Relaxed structures: P42/mnm GeO2(100) on Fm-3m CaTe(100)

3 cells of GeO2(100) on 2 of CaTe(100), with [010] along [011]; the film is strained by +4.3% and +2.2% in the plane and −3.1% along its normal. The learned potential PET-MAD placed the film on the substrate, for up to three pairs of terminations. DFT then relaxed up to 6 Å on each side of the interface, with the rest of the substrate held and the rest of the film rigid, and the same atoms of each slab alone.

The interface (12 Ca, 24 Ge, 48 O and 12 Te atoms), relaxed in r2SCAN+rVV10:
96
Lattice="4.497 0 0 0 8.994 0 0 0 48" pbc="T T F"
Te 0.003 -0.001 6.511
Te 0.003 4.496 6.511
Ca 2.253 2.248 6.675
Ca 2.253 6.745 6.675
Ca 0.007 0.003 9.716
Ca 0.007 4.5 9.716
Te 2.251 2.25 9.768
Te 2.251 6.747 9.768
Te 0 0 12.921
Ca 2.248 2.248 12.921
Te 0 4.497 12.921
Ca 2.248 6.745 12.921
Ca 0 0 16.101
Te 2.248 2.248 16.101
Ca 0 4.497 16.101
Te 2.248 6.745 16.101
Te 4.474 4.454 19.239
Ca 2.213 2.242 19.266
Ca 2.231 6.76 19.257
Te 4.47 0.046 19.358
Te 2.3 6.687 22.306
Ca 0.011 4.568 22.387
Ca 4.496 8.815 22.681
Te 2.275 2.312 22.826
O 0.238 4.263 24.62
O 0.22 0.9 24.7
O 0.301 7.177 24.731
Ge 0.969 2.594 25.32
Ge 0.903 5.649 25.609
Ge 0.924 8.58 25.743
O 1.982 1.054 26.321
O 1.974 4.163 26.267
O 1.984 7.106 26.387
O 4.16 2.608 26.749
O 4.133 5.631 26.907
O 4.128 8.583 26.983
Ge 3.264 4.091 27.627
Ge 3.261 1.136 27.669
Ge 3.225 7.095 27.771
O 2.406 2.615 28.497
O 2.386 5.589 28.55
O 2.369 8.611 28.56
O 0.152 1.129 28.962
O 0.152 4.093 28.952
O 0.143 7.097 28.998
Ge 0.995 2.606 29.819
Ge 0.995 5.604 29.819
Ge 0.995 8.601 29.819
O 1.833 1.111 30.684
O 1.833 4.109 30.684
O 1.833 7.107 30.684
O 4.082 2.611 31.087
O 4.082 5.609 31.087
O 4.082 8.607 31.087
Ge 3.243 1.106 31.951
Ge 3.243 4.104 31.951
Ge 3.243 7.102 31.951
O 2.404 2.602 32.815
O 2.404 5.6 32.815
O 2.404 8.598 32.815
O 0.155 1.104 33.218
O 0.155 4.102 33.218
O 0.155 7.1 33.218
Ge 0.995 2.606 34.081
Ge 0.995 5.604 34.081
Ge 0.995 8.601 34.081
O 1.833 1.111 34.946
O 1.833 4.109 34.946
O 1.833 7.107 34.946
O 4.082 2.611 35.348
O 4.082 5.609 35.348
O 4.082 8.607 35.348
Ge 3.243 1.106 36.212
Ge 3.243 4.104 36.212
Ge 3.243 7.102 36.212
O 2.405 2.606 37.076
O 2.405 5.604 37.076
O 2.405 8.602 37.076
O 0.155 1.109 37.482
O 0.155 4.107 37.482
O 0.155 7.105 37.482
Ge 0.992 2.606 38.338
Ge 0.992 5.604 38.338
Ge 0.992 8.602 38.338
O 1.878 1.105 39.178
O 1.878 4.103 39.178
O 1.878 7.101 39.178
O 4.228 2.608 39.686
O 4.228 5.606 39.686
O 4.228 8.604 39.686
Ge 3.148 1.095 40.485
Ge 3.148 4.093 40.485
Ge 3.148 7.091 40.485
O 2.661 2.593 41.443
O 2.661 5.591 41.443
O 2.661 8.589 41.443

The strained slab of P42/mnm GeO2(100) alone (24 Ge and 48 O atoms), relaxed in r2SCAN+rVV10:
72
Lattice="4.497 0 0 0 8.994 0 0 0 30.24" pbc="T T F"
O 0.38 1.095 6.695
O 0.381 4.093 6.694
O 0.38 7.091 6.694
Ge 0.867 2.594 7.651
Ge 0.867 5.593 7.651
Ge 0.867 8.591 7.651
O 1.948 1.106 8.45
O 1.948 4.105 8.449
O 1.948 7.103 8.45
O 4.094 2.604 8.959
O 4.094 5.603 8.958
O 4.095 8.601 8.959
Ge 3.208 1.107 9.798
Ge 3.208 4.104 9.798
Ge 3.208 7.102 9.798
O 2.371 2.607 10.655
O 2.371 5.605 10.654
O 2.371 8.603 10.655
O 0.125 1.108 11.06
O 0.125 4.106 11.061
O 0.125 7.104 11.06
Ge 0.962 2.605 11.923
Ge 0.962 5.603 11.923
Ge 0.962 8.601 11.923
O 1.801 1.111 12.788
O 1.801 4.109 12.788
O 1.801 7.107 12.788
O 4.05 2.611 13.191
O 4.05 5.608 13.191
O 4.05 8.606 13.191
Ge 3.211 1.105 14.054
Ge 3.211 4.104 14.054
Ge 3.211 7.101 14.054
O 2.372 2.602 14.919
O 2.372 5.6 14.919
O 2.372 8.598 14.919
O 0.123 1.104 15.322
O 0.123 4.102 15.322
O 0.123 7.1 15.322
Ge 0.962 2.605 16.185
Ge 0.962 5.603 16.185
Ge 0.962 8.601 16.185
O 1.801 1.111 17.05
O 1.801 4.109 17.05
O 1.801 7.107 17.05
O 4.05 2.611 17.452
O 4.05 5.608 17.452
O 4.05 8.606 17.452
Ge 3.211 1.105 18.316
Ge 3.211 4.104 18.316
Ge 3.211 7.101 18.316
O 2.373 2.606 19.18
O 2.373 5.604 19.18
O 2.373 8.602 19.18
O 0.122 1.109 19.586
O 0.122 4.107 19.586
O 0.122 7.105 19.586
Ge 0.959 2.606 20.442
Ge 0.959 5.604 20.442
Ge 0.959 8.601 20.442
O 1.846 1.105 21.282
O 1.846 4.103 21.282
O 1.846 7.101 21.282
O 4.196 2.607 21.79
O 4.196 5.605 21.79
O 4.196 8.604 21.79
Ge 3.115 1.095 22.589
Ge 3.115 4.093 22.589
Ge 3.115 7.091 22.589
O 2.629 2.593 23.546
O 2.629 5.591 23.546
O 2.629 8.589 23.546
